Relaxed structures from a DFT study of vanadium on Hf's site beside a vacancy of S in free-standing monolayer 1T-HfS2

They can include metastable forms and reference structures, such as a clean host or a free molecule. Learned potentials proposed many of the starting structures, and made any amorphous part.

A slab (Hf35S71V, charge +2, net moment 1 μB), relaxed in r2SCAN+rVV10:
107
Lattice="21.7999 0 0 -10.8999 18.8793 0 0 0 19" pbc="T T F"
S 3.78 4.258 7.938
S 18.02 4.259 7.941
S 0 4.14 8.031
S 10.9 16.676 7.996
S 5.439 1.045 8.106
S 16.36 1.046 8.107
S 9.081 1.052 8.146
S 12.719 1.052 8.146
S 7.292 4.203 8.138
S 14.508 4.204 8.139
S -1.844 7.35 8.065
S 1.844 7.35 8.064
S 5.483 7.354 8.123
S 16.317 7.354 8.125
S -3.654 10.492 8.12
S 0 10.499 8.09
S 3.653 10.492 8.119
S -5.468 13.633 8.141
S -1.821 13.642 8.123
S 1.82 13.642 8.123
S 5.468 13.633 8.14
S -7.295 16.751 8.12
S -3.639 16.781 8.121
S 0 16.783 8.135
S 3.639 16.782 8.121
S 7.295 16.751 8.12
S 1.628 1.005 8.192
S 20.171 1.005 8.192
S 10.9 4.204 8.159
S 9.095 7.347 8.175
S 12.705 7.347 8.176
S 7.288 10.49 8.151
S 10.9 10.485 8.182
S 14.513 10.49 8.153
S 9.097 13.639 8.162
S 12.703 13.638 8.162
Hf 2.05 3.265 9.193
Hf 19.75 3.266 9.196
V 10.9 18.448 9.206
Hf 0 6.294 9.438
Hf -3.671 6.366 9.542
Hf 3.671 6.366 9.54
Hf -1.807 9.453 9.514
Hf 1.808 9.453 9.513
Hf -7.313 18.874 9.498
Hf 7.313 18.875 9.497
Hf 5.532 3.128 9.562
Hf 9.105 3.141 9.587
Hf 12.694 3.141 9.588
Hf 16.268 3.129 9.564
Hf 7.285 6.298 9.603
Hf 10.9 6.295 9.622
Hf 14.515 6.298 9.605
Hf 9.092 9.433 9.623
Hf 12.708 9.433 9.624
Hf -5.461 9.456 9.574
Hf 5.461 9.456 9.571
Hf -3.626 12.592 9.555
Hf 0 12.592 9.552
Hf 3.627 12.593 9.555
Hf 7.255 12.559 9.586
Hf 10.9 12.568 9.624
Hf 14.546 12.558 9.587
Hf -9.016 15.661 9.639
Hf -5.431 15.742 9.551
Hf -1.811 15.731 9.572
Hf 1.811 15.731 9.571
Hf 5.432 15.743 9.551
Hf 9.017 15.662 9.638
Hf -3.642 18.864 9.555
Hf 0 18.87 9.574
Hf 3.642 18.864 9.556
S -1.809 5.131 10.829
S 1.81 5.131 10.827
S -9.276 17.894 10.83
S 9.276 17.894 10.83
S 3.537 2.154 10.864
S 18.262 2.154 10.865
S 0 8.337 10.927
S 7.249 2.085 11.013
S 10.9 2.086 11.028
S 14.55 2.085 11.014
S 5.421 5.233 10.976
S 9.076 5.231 11.039
S 12.723 5.231 11.04
S 16.378 5.233 10.979
S -3.613 8.383 10.987
S 3.613 8.382 10.985
S 7.249 8.391 11.031
S 14.55 8.391 11.033
S -5.441 11.541 11.017
S -1.812 11.519 10.979
S 1.812 11.519 10.978
S 5.441 11.54 11.015
S 9.071 11.543 11.045
S 12.729 11.543 11.046
S -7.252 14.697 11.043
S -3.642 14.688 10.998
S 0 14.677 11.002
S 3.642 14.688 10.998
S 7.253 14.697 11.043
S 10.9 14.694 11.025
S -1.834 17.83 11.002
S 1.833 17.83 11.002
S -5.512 17.854 10.973
S 5.512 17.854 10.974
S 10.899 8.389 11.062

A slab (Hf35S71V, net moment 3 μB), relaxed in r2SCAN+rVV10:
107
Lattice="21.7999 0 0 -10.8999 18.8793 0 0 0 19" pbc="T T F"
S 3.797 4.267 7.948
S 18.003 4.267 7.948
S 0 4.149 8.041
S 10.9 16.612 8.004
S 5.444 1.039 8.141
S 16.355 1.039 8.14
S 7.295 4.2 8.147
S 14.504 4.201 8.146
S 16.322 7.35 8.139
S -1.842 7.354 8.092
S 1.841 7.353 8.092
S 5.478 7.35 8.14
S -3.646 10.495 8.146
S 0 10.499 8.127
S 3.646 10.495 8.146
S 9.078 13.598 8.139
S 12.721 13.598 8.139
S -7.275 16.783 8.125
S 7.275 16.783 8.124
S 1.682 1.029 8.176
S 9.083 1.042 8.165
S 12.715 1.042 8.165
S 20.118 1.028 8.176
S 10.9 4.197 8.164
S 9.092 7.337 8.173
S 12.707 7.337 8.173
S 7.274 10.478 8.158
S 10.9 10.468 8.162
S 14.525 10.478 8.158
S -5.456 13.639 8.16
S -1.82 13.637 8.162
S 1.819 13.637 8.162
S 5.456 13.639 8.16
S -3.643 16.767 8.156
S 0 16.77 8.165
S 3.643 16.767 8.156
Hf 2.06 3.249 9.182
Hf 19.739 3.249 9.183
V 10.9 18.54 9.393
Hf 0 6.28 9.471
Hf -1.812 9.453 9.549
Hf 1.812 9.454 9.549
Hf 5.531 3.107 9.566
Hf 9.104 3.128 9.591
Hf 12.695 3.128 9.591
Hf 16.268 3.107 9.565
Hf 7.283 6.297 9.609
Hf 10.9 6.3 9.62
Hf 14.517 6.297 9.609
Hf -3.676 6.367 9.564
Hf 3.675 6.367 9.564
Hf 5.478 9.479 9.588
Hf 9.089 9.451 9.609
Hf 12.71 9.451 9.609
Hf 16.322 9.479 9.587
Hf -3.647 12.6 9.594
Hf 0 12.601 9.594
Hf 3.647 12.6 9.594
Hf 7.293 12.623 9.596
Hf 10.9 12.601 9.579
Hf 14.506 12.623 9.596
Hf -5.494 15.747 9.606
Hf -1.83 15.735 9.608
Hf 1.829 15.735 9.608
Hf 5.493 15.747 9.605
Hf 9.135 15.773 9.559
Hf 12.665 15.773 9.559
Hf -3.676 18.85 9.572
Hf 3.675 18.849 9.572
Hf -7.404 18.868 9.559
Hf 0 18.858 9.591
Hf 7.403 18.868 9.558
S -1.812 5.125 10.842
S 1.811 5.125 10.842
S 3.541 2.181 10.89
S 18.257 2.181 10.89
S 7.255 2.089 11.03
S 10.9 2.088 11.041
S 14.544 2.089 11.029
S 5.431 5.233 10.99
S 9.08 5.229 11.042
S 12.719 5.229 11.042
S 16.368 5.233 10.989
S 0 8.334 10.958
S -3.617 8.377 11.009
S 3.616 8.377 11.009
S 7.26 8.389 11.039
S 14.54 8.389 11.038
S -5.447 11.53 11.032
S -1.815 11.516 11.013
S 1.814 11.516 11.013
S 5.447 11.53 11.032
S 9.087 11.537 11.036
S 12.712 11.537 11.036
S -7.284 14.683 11.023
S -3.647 14.685 11.033
S 0 14.678 11.036
S 3.647 14.685 11.032
S 7.283 14.683 11.023
S 10.9 14.677 11.023
S -9.156 17.824 10.978
S -1.831 17.833 11.028
S 1.83 17.833 11.028
S 9.155 17.825 10.977
S -5.499 17.855 11.009
S 5.498 17.855 11.008
S 10.9 8.387 11.052

A slab (Hf35S71V, charge +1, net moment 2 μB), relaxed in r2SCAN+rVV10:
107
Lattice="21.7999 0 0 -10.8999 18.8793 0 0 0 19" pbc="T T F"
S 3.79 4.266 7.943
S 18.01 4.266 7.943
S 0.001 4.144 8.039
S 10.9 16.639 8.026
S 5.449 1.044 8.118
S 16.352 1.043 8.118
S 7.296 4.202 8.141
S 14.504 4.202 8.141
S 5.481 7.35 8.134
S 16.319 7.35 8.134
S -1.842 7.351 8.082
S 1.843 7.351 8.082
S -3.648 10.49 8.136
S 0 10.496 8.113
S 3.649 10.49 8.136
S -5.458 13.63 8.148
S -1.819 13.635 8.145
S 1.82 13.635 8.145
S 5.458 13.63 8.148
S 9.083 13.6 8.14
S 12.717 13.6 8.14
S -7.276 16.767 8.112
S -3.639 16.77 8.137
S 3.639 16.77 8.137
S 7.277 16.767 8.112
S 1.676 1.026 8.162
S 9.085 1.046 8.153
S 12.716 1.046 8.153
S 20.124 1.026 8.161
S 10.9 4.199 8.161
S 9.094 7.338 8.175
S 12.707 7.338 8.175
S 7.279 10.477 8.156
S 10.9 10.467 8.169
S 14.521 10.477 8.156
S 0 16.773 8.15
Hf 2.059 3.265 9.189
Hf 19.742 3.265 9.188
V 10.9 18.553 9.278
Hf 0 6.29 9.459
Hf -1.81 9.452 9.536
Hf 1.81 9.453 9.536
Hf -7.351 18.871 9.518
Hf 7.352 18.871 9.517
Hf 5.536 3.117 9.561
Hf 9.106 3.133 9.588
Hf 12.695 3.132 9.588
Hf 16.265 3.117 9.561
Hf 7.285 6.296 9.608
Hf 10.901 6.296 9.622
Hf 14.516 6.295 9.608
Hf -3.675 6.369 9.555
Hf 3.676 6.37 9.556
Hf 9.09 9.438 9.616
Hf 12.711 9.438 9.616
Hf 5.472 9.468 9.583
Hf 16.329 9.468 9.583
Hf -3.637 12.592 9.578
Hf 0 12.595 9.577
Hf 3.637 12.593 9.578
Hf 7.276 12.591 9.589
Hf 10.9 12.576 9.591
Hf 14.524 12.591 9.589
Hf -5.463 15.737 9.577
Hf -1.821 15.73 9.589
Hf 1.821 15.73 9.59
Hf 5.464 15.738 9.577
Hf 9.083 15.718 9.569
Hf 12.717 15.718 9.568
Hf -3.657 18.853 9.558
Hf 0 18.861 9.581
Hf 3.657 18.853 9.558
S -1.811 5.128 10.838
S 1.812 5.128 10.838
S 3.542 2.165 10.87
S 18.259 2.165 10.87
S 0 8.333 10.948
S -9.211 17.861 10.882
S 9.212 17.861 10.881
S 7.253 2.084 11.019
S 10.9 2.084 11.034
S 14.548 2.084 11.019
S 5.428 5.23 10.984
S 9.079 5.227 11.041
S 12.721 5.227 11.041
S 16.372 5.23 10.984
S -3.614 8.378 11.001
S 3.615 8.378 11.001
S 7.256 8.387 11.038
S 14.544 8.387 11.038
S -5.444 11.532 11.025
S -1.813 11.516 11
S 1.814 11.516 11
S 5.445 11.532 11.025
S 9.082 11.537 11.038
S 12.719 11.537 11.038
S -7.274 14.687 11.016
S -3.645 14.685 11.016
S 0 14.677 11.021
S 3.646 14.685 11.016
S 7.275 14.687 11.016
S 10.9 14.683 11.006
S -1.832 17.83 11.013
S 1.833 17.83 11.014
S -5.505 17.854 10.984
S 5.506 17.854 10.984
S 10.9 8.385 11.057

A slab (Hf35S71V, net moment 3 μB), relaxed in HSE06:
107
Lattice="21.8967 0 0 -10.9484 18.9631 0 0 0 19" pbc="T T F"
S 3.83 4.296 7.945
S 18.067 4.296 7.944
S 0 4.163 8.05
S 10.949 16.666 8.008
S 5.476 1.047 8.142
S 16.421 1.047 8.141
S -1.849 7.386 8.099
S 1.85 7.385 8.099
S 5.506 7.386 8.147
S 16.391 7.386 8.146
S 0 10.544 8.135
S 9.116 13.653 8.149
S 12.781 13.653 8.149
S -7.303 16.857 8.127
S 7.303 16.857 8.126
S 1.712 1.045 8.166
S 9.127 1.049 8.168
S 12.769 1.049 8.167
S 20.185 1.046 8.165
S 7.334 4.224 8.151
S 10.948 4.219 8.17
S 14.562 4.224 8.15
S 9.134 7.372 8.183
S 12.763 7.373 8.183
S -3.662 10.54 8.154
S 3.662 10.54 8.154
S 7.307 10.524 8.168
S 10.948 10.514 8.174
S 14.59 10.524 8.168
S -5.478 13.697 8.167
S -1.827 13.696 8.169
S 1.827 13.696 8.168
S 5.478 13.697 8.167
S -3.656 16.839 8.159
S 0 16.843 8.17
S 3.656 16.839 8.158
Hf 2.085 3.266 9.167
Hf 19.812 3.266 9.167
V 10.948 18.651 9.394
Hf 0 6.305 9.475
Hf 5.564 3.123 9.563
Hf 9.147 3.143 9.593
Hf 12.75 3.143 9.592
Hf 16.333 3.123 9.562
Hf 7.317 6.327 9.615
Hf 10.948 6.33 9.626
Hf 14.579 6.327 9.614
Hf -3.695 6.396 9.565
Hf 3.695 6.396 9.565
Hf -1.82 9.493 9.552
Hf 1.82 9.493 9.552
Hf 5.502 9.52 9.593
Hf 9.13 9.494 9.617
Hf 12.767 9.494 9.617
Hf 16.395 9.52 9.593
Hf -3.662 12.654 9.598
Hf 0 12.655 9.599
Hf 3.662 12.654 9.598
Hf 7.324 12.677 9.602
Hf 10.948 12.657 9.585
Hf 14.572 12.677 9.602
Hf -5.515 15.815 9.606
Hf -1.836 15.803 9.609
Hf 1.837 15.803 9.609
Hf 5.515 15.815 9.605
Hf 9.176 15.848 9.554
Hf 12.72 15.848 9.554
Hf -3.688 18.932 9.568
Hf 0 18.942 9.59
Hf 3.688 18.932 9.568
Hf -7.431 18.953 9.555
Hf 7.431 18.953 9.554
S -1.825 5.145 10.833
S 1.825 5.145 10.834
S 3.564 2.198 10.879
S 18.333 2.198 10.878
S 7.292 2.098 11.026
S 10.949 2.096 11.039
S 14.605 2.098 11.025
S 5.458 5.257 10.988
S 9.122 5.253 11.043
S 12.775 5.252 11.043
S 16.439 5.257 10.987
S -3.633 8.414 11.009
S 0 8.368 10.957
S 3.633 8.415 11.009
S 7.292 8.426 11.042
S 14.604 8.426 11.041
S -5.469 11.581 11.034
S -1.822 11.566 11.013
S 1.822 11.566 11.013
S 5.469 11.581 11.034
S 9.128 11.588 11.04
S 12.769 11.588 11.04
S -7.313 14.748 11.018
S 0 14.743 11.035
S 7.313 14.748 11.018
S 10.948 14.746 11.019
S -3.661 14.75 11.031
S 3.661 14.751 11.031
S -9.169 17.894 10.975
S -5.516 17.936 11.001
S -1.837 17.912 11.023
S 1.838 17.912 11.023
S 5.516 17.936 11.001
S 9.169 17.894 10.975
S 10.948 8.425 11.056

A slab (Hf35S71V, charge -1, net moment 4 μB), relaxed in r2SCAN+rVV10:
107
Lattice="21.7999 0 0 -10.8999 18.8793 0 0 0 19" pbc="T T F"
S 3.794 4.264 7.944
S 18.005 4.265 7.944
S 10.9 16.616 8.012
S 5.444 1.037 8.148
S 16.356 1.037 8.148
S -0.001 4.145 8.055
S 7.298 4.2 8.147
S 14.501 4.2 8.148
S -1.837 7.355 8.088
S 1.837 7.355 8.088
S 5.478 7.354 8.129
S 16.321 7.354 8.129
S -3.644 10.499 8.144
S 0 10.499 8.118
S 3.644 10.499 8.143
S 7.273 10.479 8.148
S 14.526 10.479 8.148
S 9.077 13.602 8.138
S 12.723 13.602 8.138
S -7.275 16.786 8.131
S 7.274 16.786 8.131
S 1.684 1.035 8.185
S 9.084 1.043 8.173
S 12.715 1.043 8.173
S 20.115 1.035 8.185
S 10.9 4.195 8.155
S 9.092 7.339 8.165
S 12.708 7.339 8.165
S 10.9 10.472 8.157
S -5.455 13.642 8.161
S -1.82 13.639 8.162
S 1.819 13.639 8.162
S 5.454 13.642 8.161
S -3.642 16.77 8.16
S 0 16.772 8.172
S 3.642 16.77 8.16
Hf 2.067 3.256 9.2
Hf 19.732 3.255 9.2
V 10.9 18.546 9.4
Hf 0 6.277 9.48
Hf -1.813 9.445 9.548
Hf 1.812 9.445 9.547
Hf 5.537 3.116 9.57
Hf 9.107 3.139 9.6
Hf 12.692 3.139 9.6
Hf 16.263 3.116 9.57
Hf 7.283 6.299 9.606
Hf 10.9 6.299 9.616
Hf 14.517 6.299 9.606
Hf -3.677 6.369 9.558
Hf 3.676 6.37 9.557
Hf 9.09 9.444 9.602
Hf 12.71 9.444 9.602
Hf 5.473 9.471 9.582
Hf 16.326 9.471 9.583
Hf -3.645 12.593 9.592
Hf 0 12.591 9.593
Hf 3.645 12.593 9.592
Hf 7.292 12.612 9.593
Hf 10.9 12.595 9.574
Hf 14.507 12.612 9.593
Hf -5.49 15.744 9.61
Hf -1.826 15.733 9.612
Hf 1.826 15.732 9.612
Hf 5.489 15.744 9.61
Hf 9.132 15.771 9.564
Hf 12.668 15.771 9.564
Hf -7.402 18.871 9.568
Hf -3.672 18.855 9.581
Hf 0 18.864 9.603
Hf 3.671 18.855 9.581
Hf 7.401 18.872 9.57
S 3.549 2.179 10.9
S 18.25 2.179 10.901
S -1.813 5.13 10.852
S 1.813 5.13 10.852
S 7.255 2.091 11.044
S 10.899 2.086 11.05
S 14.544 2.091 11.044
S 5.435 5.236 10.99
S 9.079 5.233 11.047
S 12.72 5.233 11.047
S 16.364 5.236 10.99
S 0 8.334 10.96
S -3.618 8.374 11.019
S 3.618 8.374 11.018
S 7.261 8.388 11.034
S 14.538 8.388 11.035
S -5.447 11.527 11.032
S -1.816 11.514 11.014
S 1.816 11.513 11.014
S 5.447 11.527 11.032
S 9.088 11.534 11.033
S 12.711 11.535 11.033
S -7.283 14.678 11.026
S -3.647 14.682 11.036
S 0 14.673 11.045
S 3.646 14.682 11.036
S 7.282 14.678 11.026
S 10.9 14.673 11.024
S -9.155 17.822 10.986
S -1.831 17.83 11.036
S 1.831 17.83 11.036
S 9.155 17.822 10.986
S -5.498 17.854 11.016
S 5.497 17.854 11.016
S 10.9 8.386 11.056

A slab (Hf35S71V, charge -1, net moment 2 μB), relaxed in r2SCAN+rVV10:
107
Lattice="21.7999 0 0 -10.8999 18.8793 0 0 0 19" pbc="T T F"
S 3.794 4.263 7.944
S 18.006 4.263 7.942
S 10.9 16.613 8.008
S 5.444 1.035 8.148
S 16.355 1.035 8.145
S 0.001 4.145 8.053
S 7.298 4.199 8.148
S 14.502 4.199 8.147
S -1.837 7.354 8.09
S 1.837 7.354 8.09
S 5.479 7.351 8.132
S 16.321 7.352 8.132
S -3.644 10.497 8.147
S 0 10.497 8.121
S 3.644 10.496 8.145
S 7.273 10.477 8.148
S 14.527 10.477 8.149
S 9.078 13.599 8.138
S 12.723 13.599 8.139
S -7.274 16.783 8.131
S 7.274 16.783 8.129
S 1.683 1.031 8.186
S 9.085 1.04 8.174
S 12.715 1.04 8.173
S 20.116 1.029 8.182
S 10.9 4.194 8.154
S 9.092 7.337 8.166
S 12.708 7.337 8.166
S 10.9 10.47 8.159
S -5.455 13.64 8.163
S -1.82 13.637 8.165
S 1.819 13.636 8.164
S 5.455 13.639 8.161
S -3.642 16.768 8.16
S 0 16.77 8.173
S 3.641 16.768 8.158
Hf 2.066 3.252 9.198
Hf 19.734 3.251 9.196
V 10.899 18.54 9.401
Hf 0 6.277 9.479
Hf -1.813 9.446 9.549
Hf 1.814 9.445 9.549
Hf 5.536 3.113 9.57
Hf 9.107 3.135 9.599
Hf 12.693 3.135 9.599
Hf 16.264 3.112 9.568
Hf 7.284 6.297 9.605
Hf 10.9 6.297 9.617
Hf 14.517 6.296 9.605
Hf -3.676 6.367 9.558
Hf 3.677 6.367 9.56
Hf 9.091 9.444 9.604
Hf 12.709 9.444 9.604
Hf 5.476 9.472 9.584
Hf 16.324 9.472 9.585
Hf -3.646 12.594 9.596
Hf 0 12.593 9.596
Hf 3.646 12.594 9.595
Hf 7.293 12.614 9.594
Hf 10.9 12.596 9.576
Hf 14.507 12.614 9.595
Hf -5.49 15.744 9.611
Hf -1.827 15.732 9.614
Hf 1.827 15.732 9.613
Hf 5.49 15.744 9.608
Hf 9.132 15.771 9.563
Hf 12.667 15.771 9.564
Hf -7.399 18.87 9.569
Hf -3.671 18.854 9.582
Hf 0 18.862 9.604
Hf 3.672 18.854 9.581
Hf 7.399 18.87 9.566
S -1.814 5.128 10.85
S 3.548 2.177 10.9
S 18.253 2.177 10.898
S 1.814 5.129 10.851
S 7.255 2.09 11.046
S 10.9 2.085 11.05
S 14.546 2.09 11.044
S 5.436 5.234 10.991
S 9.08 5.231 11.047
S 12.721 5.231 11.046
S 16.365 5.234 10.989
S 0 8.332 10.961
S -3.618 8.372 11.018
S 3.618 8.373 11.018
S 7.262 8.386 11.035
S 14.538 8.386 11.035
S -5.448 11.526 11.034
S -1.816 11.513 11.016
S 1.816 11.513 11.015
S 5.448 11.526 11.032
S 9.088 11.534 11.034
S 12.711 11.534 11.035
S -7.283 14.678 11.03
S -3.647 14.682 11.039
S 0 14.673 11.047
S 3.647 14.682 11.037
S 7.282 14.678 11.028
S 10.9 14.671 11.025
S -9.155 17.821 10.985
S -1.831 17.83 11.038
S 1.831 17.83 11.037
S 9.153 17.821 10.985
S -5.498 17.853 11.017
S 5.498 17.853 11.015
S 10.9 8.385 11.058

A slab (Hf35S71V, charge -2, net moment 3 μB), relaxed in r2SCAN+rVV10:
107
Lattice="21.7999 0 0 -10.8999 18.8793 0 0 0 19" pbc="T T F"
S 3.793 4.268 7.942
S 18.008 4.268 7.939
S 10.9 16.62 8.01
S 5.444 1.039 8.148
S 16.355 1.038 8.145
S 0.001 4.149 8.066
S 7.299 4.206 8.142
S 10.899 4.199 8.14
S 14.499 4.206 8.139
S -1.833 7.359 8.092
S 1.833 7.359 8.093
S 5.477 7.358 8.127
S 16.322 7.359 8.125
S -3.642 10.503 8.143
S 0 10.502 8.113
S 3.642 10.502 8.143
S 7.271 10.483 8.14
S 14.528 10.483 8.139
S 9.076 13.606 8.136
S 12.723 13.606 8.137
S -7.274 16.79 8.131
S 7.273 16.789 8.129
S 1.687 1.041 8.19
S 9.085 1.045 8.172
S 12.714 1.045 8.17
S 20.113 1.041 8.188
S 9.091 7.344 8.158
S 12.708 7.344 8.157
S 10.899 10.477 8.152
S -5.453 13.645 8.161
S -1.82 13.64 8.163
S 1.819 13.64 8.163
S 5.453 13.644 8.16
S -3.641 16.775 8.154
S -0.001 16.776 8.167
S 3.64 16.774 8.152
Hf 2.073 3.26 9.213
Hf 19.727 3.26 9.21
V 10.9 18.549 9.401
Hf 0 6.282 9.49
Hf 5.543 3.123 9.569
Hf 9.11 3.145 9.6
Hf 12.689 3.145 9.598
Hf 16.256 3.123 9.565
Hf 7.284 6.303 9.603
Hf 10.9 6.3 9.612
Hf 14.515 6.303 9.6
Hf -3.679 6.375 9.558
Hf 3.678 6.374 9.561
Hf -1.813 9.446 9.551
Hf 1.813 9.446 9.552
Hf 9.09 9.443 9.6
Hf 12.709 9.443 9.599
Hf 5.472 9.472 9.583
Hf 16.327 9.472 9.582
Hf -3.643 12.594 9.593
Hf 0 12.591 9.594
Hf 3.643 12.594 9.593
Hf 7.29 12.611 9.592
Hf 10.9 12.594 9.573
Hf 14.509 12.611 9.592
Hf -5.484 15.746 9.609
Hf -1.823 15.735 9.611
Hf 1.822 15.735 9.61
Hf 5.484 15.746 9.608
Hf 9.129 15.772 9.563
Hf 12.67 15.772 9.564
Hf -7.395 18.876 9.571
Hf -3.667 18.862 9.583
Hf 0 18.87 9.604
Hf 3.666 18.862 9.58
Hf 7.394 18.876 9.568
S 3.557 2.179 10.908
S 18.242 2.179 10.904
S -1.817 5.137 10.861
S 1.816 5.137 10.862
S 5.44 5.241 10.992
S 9.08 5.238 11.047
S 12.72 5.238 11.045
S 16.359 5.24 10.988
S -0.001 8.339 10.971
S -3.621 8.376 11.029
S 3.62 8.377 11.031
S 7.264 8.39 11.036
S 14.536 8.39 11.034
S -5.448 11.53 11.033
S -1.817 11.518 11.018
S 1.817 11.519 11.019
S 5.448 11.531 11.034
S 9.089 11.538 11.033
S 12.711 11.538 11.032
S -7.282 14.681 11.03
S -3.646 14.686 11.04
S 3.646 14.687 11.039
S 7.281 14.682 11.029
S 10.899 14.675 11.024
S -9.155 17.825 10.987
S -1.83 17.835 11.037
S 1.831 17.835 11.036
S 9.153 17.826 10.985
S -5.497 17.858 11.018
S 5.496 17.859 11.015
S 7.257 2.097 11.053
S 10.9 2.088 11.052
S 14.544 2.097 11.05
S 10.9 8.388 11.061
S 0 14.677 11.053

A slab (Hf35S71V, charge -2, net moment 1 μB), relaxed in r2SCAN+rVV10:
107
Lattice="21.7999 0 0 -10.8999 18.8793 0 0 0 19" pbc="T T F"
S 3.791 4.264 7.943
S 18.008 4.263 7.941
S 0.001 4.145 8.047
S 10.9 16.616 8
S 5.445 1.038 8.143
S 16.354 1.038 8.142
S 7.298 4.2 8.131
S 10.9 4.195 8.149
S 14.501 4.2 8.131
S -1.84 7.355 8.08
S 1.84 7.355 8.081
S 5.476 7.352 8.126
S 16.323 7.353 8.124
S -3.645 10.498 8.128
S 0 10.502 8.112
S 3.644 10.497 8.129
S 7.271 10.48 8.14
S 10.9 10.471 8.143
S 14.528 10.481 8.14
S 9.078 13.602 8.131
S 12.721 13.602 8.132
S -7.273 16.785 8.123
S 7.272 16.785 8.12
S 1.685 1.033 8.182
S 9.084 1.04 8.169
S 12.715 1.041 8.169
S 20.112 1.03 8.176
S 9.091 7.339 8.154
S 12.708 7.339 8.154
S -5.455 13.641 8.153
S -1.819 13.639 8.157
S 1.818 13.639 8.156
S 5.454 13.64 8.152
S -3.641 16.772 8.154
S -0.001 16.774 8.159
S 3.64 16.772 8.152
Hf 2.067 3.252 9.203
Hf 19.734 3.251 9.198
V 10.9 18.542 9.393
Hf 0 6.288 9.472
Hf -1.814 9.447 9.541
Hf 1.812 9.447 9.542
Hf 5.542 3.122 9.567
Hf 9.107 3.138 9.596
Hf 12.692 3.138 9.597
Hf 16.257 3.122 9.567
Hf 7.285 6.296 9.598
Hf 10.9 6.296 9.609
Hf 14.514 6.296 9.597
Hf 3.678 6.366 9.558
Hf 18.122 6.366 9.555
Hf 9.089 9.44 9.595
Hf 12.711 9.44 9.595
Hf 5.474 9.47 9.578
Hf 16.325 9.469 9.576
Hf -3.643 12.593 9.588
Hf 0 12.593 9.586
Hf 3.642 12.593 9.587
Hf 7.29 12.612 9.586
Hf 10.9 12.589 9.568
Hf 14.509 12.611 9.587
Hf -5.482 15.742 9.603
Hf -1.824 15.735 9.608
Hf 1.823 15.735 9.607
Hf 5.481 15.742 9.601
Hf 9.129 15.772 9.556
Hf 12.67 15.771 9.557
Hf -7.392 18.873 9.564
Hf -3.668 18.859 9.581
Hf -0.001 18.867 9.603
Hf 3.667 18.859 9.581
Hf 7.39 18.874 9.56
S -1.811 5.13 10.848
S 1.809 5.131 10.85
S 3.549 2.176 10.905
S 18.252 2.176 10.902
S 7.256 2.089 11.044
S 14.544 2.089 11.044
S 5.437 5.237 10.993
S 9.083 5.234 11.043
S 12.717 5.234 11.042
S 16.363 5.237 10.991
S -0.001 8.335 10.964
S -3.621 8.374 11.012
S 3.62 8.375 11.014
S 7.262 8.387 11.037
S 10.9 8.386 11.048
S 14.538 8.387 11.037
S -5.45 11.527 11.025
S -1.816 11.514 11.011
S 1.815 11.515 11.011
S 5.449 11.528 11.025
S 9.087 11.534 11.028
S 12.712 11.534 11.028
S -7.283 14.679 11.022
S -3.647 14.681 11.04
S 0 14.674 11.044
S 3.646 14.682 11.039
S 7.281 14.68 11.02
S 10.899 14.672 11.018
S -9.154 17.823 10.979
S -1.832 17.832 11.036
S 1.831 17.832 11.035
S 9.152 17.824 10.977
S -5.499 17.852 11.013
S 5.498 17.852 11.011
S 10.9 2.088 11.059

A slab (Hf35S71V, charge +2, net moment 1 μB), relaxed in HSE06:
107
Lattice="21.8967 0 0 -10.9484 18.9631 0 0 0 19" pbc="T T F"
S 3.805 4.282 7.94
S 18.091 4.282 7.94
S 0 4.152 8.038
S 10.949 16.762 8.003
S 5.465 1.051 8.112
S 16.432 1.052 8.112
S 7.327 4.226 8.143
S 14.569 4.226 8.144
S -1.852 7.382 8.069
S 1.852 7.382 8.069
S 5.509 7.389 8.129
S 16.387 7.389 8.129
S -3.669 10.54 8.126
S 0 10.546 8.096
S 3.669 10.54 8.125
S -5.492 13.696 8.147
S -1.828 13.704 8.13
S 1.828 13.704 8.13
S 5.492 13.696 8.147
S -7.326 16.827 8.13
S 7.327 16.828 8.13
S -3.654 16.857 8.129
S 0 16.859 8.142
S 3.654 16.857 8.129
S 1.628 1.006 8.213
S 20.268 1.006 8.213
S 9.121 1.058 8.152
S 12.775 1.058 8.152
S 10.948 4.226 8.165
S 9.135 7.382 8.181
S 12.761 7.382 8.181
S 7.32 10.538 8.157
S 10.949 10.536 8.188
S 14.577 10.538 8.157
S 9.138 13.704 8.17
S 12.759 13.704 8.17
Hf 2.067 3.284 9.19
Hf 19.83 3.285 9.189
V 10.948 18.524 9.212
Hf 0 6.322 9.438
Hf 3.609 -0.001 9.501
Hf 18.288 -0.001 9.501
Hf -3.691 6.399 9.539
Hf 3.691 6.399 9.539
Hf -1.816 9.496 9.515
Hf 1.816 9.496 9.515
Hf 5.562 3.147 9.562
Hf 16.335 3.147 9.562
Hf 9.147 3.157 9.589
Hf 12.749 3.157 9.589
Hf 7.319 6.329 9.607
Hf 10.948 6.326 9.625
Hf 14.578 6.329 9.607
Hf -5.486 9.501 9.575
Hf 5.486 9.501 9.574
Hf 9.132 9.478 9.625
Hf 12.764 9.478 9.625
Hf -3.642 12.649 9.558
Hf 0 12.649 9.556
Hf 3.643 12.649 9.558
Hf 7.287 12.617 9.586
Hf 10.948 12.627 9.627
Hf 14.61 12.617 9.587
Hf -9.053 15.732 9.645
Hf 9.054 15.732 9.645
Hf -5.455 15.813 9.556
Hf -1.819 15.801 9.575
Hf 1.819 15.801 9.575
Hf 5.455 15.813 9.556
Hf -3.656 18.949 9.559
Hf 3.656 18.949 9.559
Hf 0 18.954 9.577
S -1.82 5.152 10.821
S 1.82 5.152 10.821
S -9.324 17.976 10.822
S 9.324 17.976 10.822
S 3.557 2.17 10.858
S 18.34 2.17 10.858
S 0 8.372 10.924
S 7.283 2.097 11.012
S 10.948 2.097 11.026
S 14.613 2.097 11.012
S 5.446 5.259 10.975
S 9.117 5.257 11.038
S 12.779 5.257 11.038
S 16.451 5.259 10.975
S -3.629 8.42 10.984
S 3.629 8.42 10.983
S 7.282 8.432 11.031
S 14.615 8.432 11.031
S -5.465 11.593 11.014
S -1.82 11.57 10.977
S 1.82 11.57 10.977
S 5.465 11.593 11.014
S 9.111 11.597 11.043
S 12.786 11.597 11.043
S 0 14.743 11.002
S -7.282 14.762 11.044
S -3.658 14.754 10.998
S 3.658 14.754 10.998
S 7.282 14.762 11.044
S 10.948 14.763 11.025
S -5.536 17.935 10.974
S -1.842 17.911 11.002
S 1.842 17.911 11.002
S 5.536 17.935 10.974
S 10.948 8.429 11.06
